Relaxed surfaces of Sr4SiHf3B8O24 (R-3)

Miller indices refer to the conventional cell with roughly a = 9.9 Å, c = 16.3 Å. A slab's termination, or an adsorbate's site, needn't be the most stable one. Unless it was free, the lattice is the bulk crystal's, which may come from another functional.

A (01-12) slab (16 B, 6 Hf, 48 O, 2 Si and 8 Sr atoms), relaxed in r2SCAN+rVV10 with the first 36 atoms held:
80
Lattice="7.884 0 0 0 9.8782 0 0 0 26.4745" pbc="T T F"
O 3.317 3.281 11.283
O 3.192 8.431 11.332
O 3.907 6.176 11.725
B 0.493 7.538 11.744
B 0.503 2.348 11.754
Si 2.246 0 11.877
Sr 6.188 0 11.877
O 3.765 0.989 11.879
Hf 2.246 4.939 11.877
Sr 6.188 4.939 11.877
O 0.728 8.889 11.876
B 3.999 2.34 12.011
O 0.586 3.702 12.03
B 3.99 7.53 12.001
O 1.301 1.447 12.423
O 1.176 6.598 12.472
O 5.037 2.8 12.804
O 4.977 7.922 12.868
O 2.54 9.421 13.607
O 2.502 4.507 13.869
O 6.507 0.903 14.197
O 6.587 5.841 14.283
B 3.435 9.87 14.552
O 7.048 8.544 14.713
O 3.626 1.325 14.81
Sr 1.398 2.47 14.831
Hf 5.34 2.47 14.831
B 3.446 4.939 14.75
Sr 1.398 7.409 14.831
Hf 5.34 7.409 14.831
B 7.235 0 14.911
O 7.055 3.614 14.851
O 3.633 6.274 14.949
B 7.246 4.947 15.109
O 4.094 8.976 15.379
O 4.174 4.036 15.465
O 0.392 6.096 8.137
O 3.885 9.661 8.19
O 3.961 4.643 8.313
O 0.659 1.098 8.398
O 5.502 1.505 8.495
O 0.829 3.76 8.545
B 5.092 0.154 8.581
Sr 3.072 2.395 8.779
B 5.123 5.02 8.814
B 0.962 5.09 8.865
O 5.471 6.387 8.864
Sr 3.141 7.373 8.907
O 0.941 8.654 8.919
Hf 7.181 2.491 8.991
Hf 7.141 7.504 9.054
B 1.174 0.098 9.187
O 6.008 9.17 9.223
O 6.052 4.153 9.444
O 1.697 5.442 9.981
O 1.962 0.501 10.235
O 7.386 1.946 10.881
O 7.275 7.141 10.998
O 0.333 0.402 15.79
O 0.332 5.369 15.97
O 5.744 2.042 16.801
O 5.828 6.976 16.755
O 1.425 3.408 17.352
O 1.619 8.149 17.397
Si 0.495 4.888 17.588
B 6.709 2.478 17.7
B 6.762 7.231 17.745
Hf 0.54 9.871 17.715
O 2.189 1.167 17.836
O 6.961 3.851 17.828
Sr 4.416 9.68 17.811
Sr 4.478 5.021 17.94
O 1.95 5.767 17.921
B 2.385 2.584 18.028
B 2.371 7.118 18.001
O 6.872 8.562 18.134
O 7.448 6.189 18.309
O 7.317 1.503 18.442
O 3.58 7.389 18.499
O 3.442 3.021 18.668

A (01-15) slab (32 B, 12 Hf, 96 O, 4 Si and 16 Sr atoms), relaxed in r2SCAN+rVV10 with the first 68 atoms held:
160
Lattice="9.8782 0 0 4.9391 15.2617 0 0 0 29.1308" pbc="T T F"
O 2.983 8.003 12.133
O 7.739 7.973 12.051
Sr 2.47 3.274 12.277
Sr 7.409 3.274 12.277
Si 4.939 10.904 12.277
Hf 9.878 10.904 12.277
O 6.895 13.805 12.421
O 12.017 13.836 12.503
O 10.78 5.971 12.815
O 5.842 6.078 12.766
B 7.287 12.56 12.838
B 12.477 12.573 12.833
O 13.828 12.305 12.864
O 3.605 5.38 13.033
B 4.939 5.131 13.144
O 6.386 11.565 13.146
O 8.641 12.377 13.06
O 8.553 5.32 13.158
O 11.537 11.662 13.239
B 9.886 5.044 13.322
O 5.371 3.919 13.591
O 10.336 3.853 13.848
Hf 2.47 6.908 13.803
Hf 7.409 6.908 13.803
O 4.482 9.964 13.758
Sr 4.939 14.539 13.803
Sr 9.878 14.539 13.803
O 9.446 9.898 14.015
B 4.931 8.773 14.283
O 3.281 2.155 14.366
O 6.264 8.497 14.447
O 6.176 1.44 14.545
O 8.431 2.252 14.459
B 9.878 8.686 14.461
O 11.213 8.437 14.572
O 0.989 1.511 14.742
B 2.34 1.244 14.772
B 7.53 1.257 14.768
O 8.975 7.739 14.839
O 4.037 7.846 14.79
O 7.739 15.242 15.102
O 7.922 0.011 15.185
Hf 4.939 2.912 15.328
Si 9.878 2.912 15.328
Sr 7.409 10.543 15.328
Sr 12.348 10.543 15.328
O 1.956 5.813 15.472
O 7.078 5.844 15.554
O 5.842 13.348 15.818
O 8.889 4.313 15.915
B 2.348 4.568 15.889
B 7.538 4.58 15.884
O 10.78 13.241 15.866
O 3.702 4.384 16.112
O 13.483 12.649 16.084
O 1.447 3.573 16.198
B 4.939 12.4 16.195
O 8.553 12.589 16.209
O 6.598 3.67 16.29
B 9.886 12.313 16.373
O 5.371 11.188 16.642
O 9.421 1.972 16.809
Sr 4.939 6.547 16.854
Sr 9.878 6.547 16.854
O 10.336 11.122 16.899
Hf 7.409 14.178 16.854
Hf 12.348 14.178 16.854
O 4.507 1.906 17.066
O 8.563 2.924 8.238
O 1.433 2.556 8.359
Sr 0.294 0.416 8.497
O 3.782 3 8.618
B 2.743 2.157 8.698
B 7.472 2.226 8.703
O 6.172 2.625 8.7
O 2.809 0.832 9.108
O 7.829 0.961 9.196
O 6.905 6.76 9.314
Hf 9.999 3.826 9.355
Si 5.09 3.652 9.541
O 11.357 13.734 9.537
O 2.606 6.89 9.601
O 4.19 5.112 9.726
B 2.856 5.59 9.73
B 7.349 5.586 9.681
Sr 12.722 11.638 9.661
O 6.334 13.733 9.661
O 8.773 5.343 9.765
O 6.55 4.503 10.145
O 1.793 4.713 10.063
O 13.945 13.79 10.12
B 10.295 13.124 10.172
B 5.275 13.1 10.264
O 10.469 11.814 10.495
O 9.224 13.835 10.554
Sr 10.11 7.233 10.745
Sr 5.036 7.315 10.68
O 5.249 11.833 10.75
Hf 7.614 14.905 10.782
Hf 12.371 15.01 10.779
O 4.717 2.892 11.01
O 9.623 2.866 11.047
O 1.175 1.03 11.289
O 8.274 10.139 11.349
O 3.497 10.217 11.422
O 6.108 1.053 11.521
B 9.826 1.543 11.451
B 4.873 1.596 11.458
O 11.122 9.417 11.483
B 12.458 9.222 11.726
B 7.308 9.256 11.707
O 5.942 9.531 11.691
O 8.79 0.83 11.951
O 3.797 0.939 11.964
B 9.839 0.769 17.339
O 3.331 9.271 17.402
O 1.293 0.474 17.464
O 6.223 8.693 17.464
O 8.476 9.465 17.465
B 4.894 0.73 17.582
O 6.196 0.362 17.749
B 7.538 8.515 17.748
O 10.869 8.773 17.734
B 12.192 8.451 17.754
O 13.818 15.187 17.818
O 2.648 7.104 17.987
O 8.871 15.107 18.003
Sr 2.299 2.612 18.333
O 7.907 7.269 18.295
Hf 4.923 10.141 18.4
Si 9.914 10.144 18.375
Sr 7.55 2.42 18.453
O 11.872 13.025 18.529
O 7.242 13.111 18.627
B 12.232 11.744 18.942
B 7.532 11.823 18.926
O 5.749 5.41 18.955
O 8.876 11.485 18.979
O 10.738 4.976 19.058
O 13.548 11.47 19.126
O 11.255 10.836 19.234
B 4.962 4.266 19.334
O 3.583 4.52 19.321
O 6.599 10.917 19.343
O 9.999 2.74 19.522
B 9.778 4.041 19.461
Sr 9.829 13.58 19.508
O 5.507 3.095 19.601
O 8.477 4.549 19.658
Hf 2.399 6.16 19.699
O 9.409 9.223 19.817
Hf 7.387 6.168 19.861
O 4.942 8.847 20.025
O 10.992 7.494 20.402
B 9.759 8.007 20.377
B 4.895 7.629 20.683
O 3.777 6.923 20.901
O 8.695 7.343 20.97
Sr 7.258 9.349 21.032
O 6.13 7.176 21.139

A (11-23) slab (24 B, 9 Hf, 72 O, 3 Si and 12 Sr atoms), relaxed in r2SCAN+rVV10 with the first 43 atoms held:
120
Lattice="7.884 0 0 -1.6957 15.9511 0 0 0 26.2286" pbc="T T F"
B 6.691 1.922 11.213
B 5.539 10.086 11.358
B 2.304 2.01 11.455
O 5.352 8.773 11.668
O 2.069 0.706 11.832
O 3.341 2.73 12.021
O 6.484 10.813 12.017
O 2.398 9.421 12.126
O 7.489 1.333 12.169
Sr -0.297 7.762 12.198
Hf 3.645 7.762 12.198
O -0.199 14.191 12.226
Si -1.145 15.738 12.198
Sr 2.797 15.738 12.198
O 4.891 6.103 12.269
O 0.806 4.711 12.378
O 3.948 12.794 12.374
O 5.22 14.818 12.563
O 1.937 6.751 12.727
B 4.986 13.514 12.941
B 1.751 5.438 13.037
B 0.598 13.602 13.182
B 5.55 5.578 13.368
O 0.515 12.242 13.427
O 5.359 4.245 13.622
O 1.585 14.288 13.842
O 0.845 0.002 13.973
O 4.812 1.484 14.017
Sr -0.297 3.174 14.026
Hf 3.645 3.174 14.026
O 2.478 4.864 14.035
Hf -1.145 11.15 14.026
Sr 2.797 11.15 14.026
O 5.668 12.91 13.964
O 6.445 6.346 14.08
O -0.075 9.389 14.089
O 4.008 8.011 14.211
O 1.93 2.103 14.431
O 5.078 10.057 14.626
B 1.739 0.77 14.685
B 4.995 8.697 14.871
B 5.539 0.91 15.016
B 0.608 8.785 15.112
O 3.592 10.169 6.936
B 3.335 11.225 7.545
O 7.241 1.755 7.606
B 6.774 2.977 8.085
O 0.335 10.258 8.161
O 3.223 12.249 8.287
O 5.402 2.898 8.367
O 3.817 0.003 8.506
O -0.269 3.949 8.484
Sr 1.365 0.664 8.596
Hf 5.629 0.833 8.598
O 1.571 7.694 8.581
Sr 4.571 8.644 8.555
O 5.224 15.256 8.557
O 5.376 6.319 8.835
Si 0.468 8.895 8.905
O 0.557 14.225 8.878
O 6.922 8.072 8.983
B 1.759 14.71 9.14
B 6.53 6.737 9.328
B 2.243 6.854 9.483
O 2.076 5.508 9.611
B 5.706 14.692 9.721
Sr -0.214 12.119 9.872
O 5.497 13.375 9.992
O 2.655 14.221 10.099
Sr 4.568 4.483 10.231
O 3.215 7.469 10.224
Hf 0.495 4.365 10.296
O -0.604 6.106 10.295
O 4.825 10.646 10.294
Hf 3.711 12.461 10.35
O 1.644 2.583 10.368
O 5.761 1.14 10.524
O 0.75 9.273 10.514
O -1.439 15.547 10.49
O 2.011 11.312 10.744
O 6.719 3.265 11.033
B 1.759 10.032 11.112
O 3.661 15.579 15.425
O 0.39 7.482 15.472
O 2.436 0.183 15.712
O 6.506 1.678 15.677
O 5.832 8.091 15.73
O 1.693 9.465 15.668
Si 6.676 6.563 15.835
Hf 1.944 14.396 15.842
O 3.016 12.7 15.939
O -0.231 5.071 15.956
Sr 2.933 6.676 16.013
O 3.898 3.595 16.071
O -0.861 11.389 16.064
Sr 6.087 14.604 16.112
O 5.2 5.589 16.202
O 0.37 13.344 16.555
B 4.974 4.3 16.657
B 0.121 11.993 16.835
B 0.481 4.825 17.091
B 3.833 12.446 17.098
Sr 2.593 1.879 17.437
Hf 7.03 2.107 17.54
O 0.686 3.516 17.471
O 6.92 7.002 17.532
O 3.653 8.467 17.543
O 5.655 3.662 17.646
Sr 5.815 9.612 17.603
Hf 2.199 9.724 17.588
O 3.734 11.147 17.593
O 4.615 13.42 17.554
O 0.503 0.79 17.689
O 1.099 5.882 17.781
O 0.754 11.266 17.784
B 0.348 7.108 17.889
O 2.169 15.263 17.874
B 3.217 15.853 18.247
O 0.897 8.273 18.302
O 5.706 0.813 18.614

A (0001) slab (16 B, 6 Hf, 48 O, 2 Si and 8 Sr atoms), relaxed in r2SCAN+rVV10 with the first 36 atoms held:
80
Lattice="9.8782 0 0 -4.9391 8.5547 0 0 0 26.2871" pbc="T T F"
B 4.931 0.145 11.536
O 4.482 1.445 11.47
O 6.386 3.159 11.47
O 3.95 3.951 11.47
B 2.599 4.212 11.536
B 7.287 4.198 11.536
O 1.658 3.216 11.591
O -2.983 5.511 11.591
O 1.325 8.383 11.591
B 0 0 11.671
O -0.432 1.292 11.686
O -1.237 3.947 11.679
O 2.139 5.51 11.679
O 4.036 7.535 11.686
O -0.902 7.652 11.679
O -3.605 8.283 11.686
Sr 2.47 1.426 13.144
Sr 7.409 1.426 13.144
Sr 0 5.703 13.144
Sr 4.939 5.703 13.144
O 5.371 1.56 14.601
B 4.939 2.852 14.616
O 3.605 3.124 14.601
O 0.902 3.754 14.608
O 5.842 3.871 14.601
O -2.139 5.897 14.608
O 1.237 7.459 14.608
O -1.325 3.023 14.696
O 2.983 5.896 14.696
O -1.658 8.191 14.696
O 0.457 1.407 14.818
B 0.008 2.707 14.751
B -2.599 7.195 14.751
B 2.591 7.208 14.751
O -3.95 7.455 14.818
O 3.492 8.248 14.818
Sr -2.441 4.395 8.234
Sr 2.411 4.264 8.286
O 0.091 4.32 8.913
O 1.178 6.383 9.026
O 6.058 6.404 9.045
O 1.311 2.024 9.062
B 0.031 5.695 9.07
O -1.204 6.209 9.137
O 7.687 0.173 9.183
O 2.865 0.249 9.293
B 7.221 1.438 9.31
B 2.59 1.551 9.287
O 8.183 2.443 9.275
O 5.351 4.197 9.338
B 5.037 5.546 9.302
O 3.744 5.938 9.294
O 5.91 1.77 9.392
O 3.544 2.543 9.398
Hf -0.027 2.787 10.403
Si 4.956 2.795 10.435
Hf -2.457 7.217 10.39
Hf 2.493 7.189 10.388
Hf 2.465 4.34 15.874
Hf -2.46 4.353 15.872
Hf -0.005 8.458 15.882
Si 4.927 8.487 15.878
O 8.805 0.985 16.888
O 4.529 7.114 16.857
O 1.332 0.43 16.953
B 2.383 1.275 17.013
B 7.498 1.353 17.026
B 4.927 5.841 17.012
O -0.354 6.908 17.029
O 6.417 0.562 17.115
O 2.189 2.654 17.128
O 3.996 4.799 17.142
O 6.216 5.376 17.097
O 3.694 0.931 17.175
O -0.938 4.653 17.176
B 0.018 5.639 17.16
O 7.276 2.712 17.279
O 1.3 5.205 17.266
Sr 4.967 2.788 17.922
Sr 0.015 2.71 18.023

A (10-11) slab (16 B, 6 Hf, 48 O, 2 Si and 8 Sr atoms), relaxed in r2SCAN+rVV10 with the first 32 atoms held:
80
Lattice="7.884 0 0 -1.6957 7.6995 0 0 0 30.397" pbc="T T F"
O 3.907 2.039 12.164
O 1.176 2.882 12.32
O -0.836 5.85 12.264
O 4.094 6.638 12.36
Hf 2.246 1.363 13.211
Sr 6.188 1.363 13.211
Sr 1.398 5.213 13.211
Hf 5.34 5.213 13.211
O 6.587 3.787 14.062
O 1.621 7.543 14.102
O 3.633 4.575 14.157
O 0.586 0.686 14.258
O 2.502 2.614 14.82
O 5.704 6.389 14.864
B 3.446 3.567 15.054
B -1.193 7.305 15.119
B -0.638 3.847 15.278
B 2.304 7.497 15.29
O 5.037 0.701 15.446
O 0.256 4.861 15.54
O 7.055 2.794 16.135
O 4.174 3.536 16.205
O 2.069 6.53 16.241
O -0.395 7.241 16.24
Sr 1.398 2.044 17
Hf 5.34 2.044 17
Si 0.551 5.894 17
Sr 4.493 5.894 17
O 6.507 0.553 17.795
O 1.496 4.547 17.76
O -0.968 5.258 17.758
O 3.626 1.294 17.865
O 4.022 7.208 7.865
B 1.175 2.548 8.033
O 1.991 3.502 7.983
O 0.552 1.455 8.11
B 3.328 6.152 8.317
O 1.942 6.023 8.589
O 5.5 2.175 8.798
O 3.899 5.011 8.845
Hf 6.66 0.763 9.242
Sr 3.245 0.798 9.32
Sr 6.172 4.392 9.477
Si 2.355 4.555 9.584
O 0.766 3.948 10.141
O -1.499 6.904 10.164
O 3.097 3.142 10.276
O 3.483 7.696 10.429
O 7.397 2.044 10.841
O 2.532 5.542 11.007
B 0.517 2.927 11.104
B 3.383 6.602 11.223
B 3.98 3.108 11.329
B -0.732 6.879 11.298
O 1.925 0.147 11.536
O 4.957 4.035 11.551
O 0.876 6.92 18.452
O 5.667 3.38 18.586
B 3.499 0.203 18.68
B 6.703 4.313 18.771
B 2.308 4.446 18.826
B 7.229 0.505 18.959
O 3.302 5.354 19.11
O 0.226 1.486 19.233
O 2.228 3.322 19.589
O 5.377 7.131 19.827
O 4.24 0.185 19.858
O -0.508 4.332 19.958
Sr 4.22 2.559 20.698
Hf 3.68 6.429 20.757
Sr -0.106 6.771 20.777
Hf 0.744 2.721 20.868
O 1.919 1.353 21.474
O 3.6 4.658 21.831
O 6.731 2.091 21.886
O 1.99 6.3 21.942
B 2.252 4.952 22.138
B 6.653 0.884 22.253
O 1.268 4.06 22.304
O 4.731 7.371 22.479

A (01-12) slab (24 B, 9 Hf, 72 O, 3 Si and 12 Sr atoms), relaxed in r2SCAN+rVV10 with the first 47 atoms held:
120
Lattice="7.884 0 0 0 9.8782 0 0 0 32.3811" pbc="T T F"
O 1.301 1.447 12.423
O 1.176 6.598 12.472
O 5.037 2.8 12.804
O 4.977 7.922 12.868
O 2.54 9.421 13.607
O 2.502 4.507 13.869
O 6.507 0.903 14.197
O 6.587 5.841 14.283
B 3.435 9.87 14.552
O 7.048 8.544 14.713
O 3.626 1.325 14.81
Sr 1.398 2.47 14.831
Hf 5.34 2.47 14.831
B 3.446 4.939 14.75
Sr 1.398 7.409 14.831
Hf 5.34 7.409 14.831
B 7.235 0 14.911
O 7.055 3.614 14.851
O 3.633 6.274 14.949
B 7.246 4.947 15.109
O 4.094 8.976 15.379
O 4.174 4.036 15.465
O 0.295 0.432 15.792
O 0.256 5.397 16.055
O 5.704 6.895 16.794
O 5.644 2.139 16.858
O 1.496 3.492 17.238
O 1.621 8.22 17.19
O 2.211 1.237 17.632
B 6.681 2.599 17.651
B 6.691 7.287 17.66
Hf 0.551 0 17.784
Sr 4.493 0 17.784
O 6.916 3.95 17.783
Si 0.551 4.939 17.784
Sr 4.493 4.939 17.784
O 2.069 5.929 17.785
B 2.294 2.591 17.908
B 2.304 7.279 17.917
O 6.774 8.641 17.937
O 7.489 6.386 18.33
O 7.364 1.658 18.378
O 3.341 7.739 18.71
O 3.281 2.983 18.774
O 0.845 4.482 19.513
O 0.806 9.446 19.776
O 4.812 5.842 20.103
O 0.349 6.081 8.116
O 3.89 9.64 8.176
O 3.968 4.648 8.343
O 0.678 1.071 8.414
O 5.508 1.486 8.473
O 0.813 3.741 8.511
B 5.098 0.136 8.558
Sr 3.076 2.382 8.744
B 0.922 5.072 8.831
B 5.132 5.002 8.861
Sr 3.163 7.351 8.922
Hf 7.186 2.458 9.004
O 5.487 6.364 8.957
O 0.964 8.633 8.965
Hf 7.157 7.493 9.102
B 1.201 0.081 9.211
O 6.019 9.152 9.197
O 6.054 4.114 9.466
O 1.649 5.425 9.96
O 2 0.5 10.244
O 7.394 1.917 10.891
O 7.271 7.209 11.061
O 3.32 3.262 11.235
O 3.21 8.424 11.33
O 3.901 6.165 11.692
B 0.506 2.336 11.778
Hf 2.233 4.919 11.823
B 0.513 7.582 11.814
Sr 6.167 9.816 11.843
Si 2.278 0.01 11.887
O 3.803 0.985 11.907
Sr 6.203 4.932 11.896
O 0.754 8.916 11.926
B 4.008 2.344 11.995
O 0.559 3.68 12.047
B 3.991 7.516 11.997
O 4.779 0.889 20.1
B 1.72 4.947 20.459
O 5.369 3.591 20.561
O 5.322 8.537 20.617
Hf 3.626 2.477 20.74
O 1.889 6.277 20.714
Sr 7.57 7.448 20.719
B 1.746 9.876 20.677
Sr 7.64 2.534 20.767
B 5.535 4.918 20.771
Hf 3.606 7.401 20.767
B 5.484 9.863 20.835
O 1.925 1.339 20.875
O 2.363 4.048 21.295
O 2.475 8.988 21.411
O 6.451 0.42 21.727
O 6.528 5.319 21.658
O 4.117 2.09 22.659
O 4.04 6.981 22.717
O 7.598 8.38 23.167
O 7.856 3.287 23.311
Si 6.672 9.862 23.354
O 0.26 0.873 23.621
B 5.085 2.335 23.617
Hf 6.738 4.986 23.589
B 5.021 7.453 23.584
Sr 2.686 4.702 23.711
O 0.507 6.161 23.687
O 5.256 8.83 23.654
Sr 2.785 0.107 23.83
B 0.686 2.201 23.858
B 0.666 7.579 23.888
O 5.2 3.659 24.021
O 5.797 1.285 24.127
O 5.659 6.508 24.336
O 1.874 2.423 24.425
O 1.675 8.048 24.577
